Relaxed crystal structures

Sc5Ir4Si10 (P4/mbm), relaxed in r2SCAN:
{"group": "P4/mbm", "cell": {"a": 12.344, "c": 4.083}, "sites": [["Sc", "2a", 0, 0, 0], ["Sc", "4h", 0.1165, 0.6165, 0.5], ["Sc", "4h", 0.3266, 0.8266, 0.5], ["Ir", "8i", 0.0194, 0.2462, 0], ["Si", "4g", 0.4339, 0.9339, 0], ["Si", "8i", 0.1657, 0.7996, 0], ["Si", "8j", 0.0061, 0.1517, 0.5]]}

NdScSi (I4/mmm), relaxed in PBEsol:
{"group": "I4/mmm", "cell": {"a": 4.245, "c": 15.657}, "sites": [["Nd", "4e", 0, 0, 0.1767], ["Sc", "4c", 0, 0.5, 0], ["Si", "4e", 0, 0, 0.3776]]}
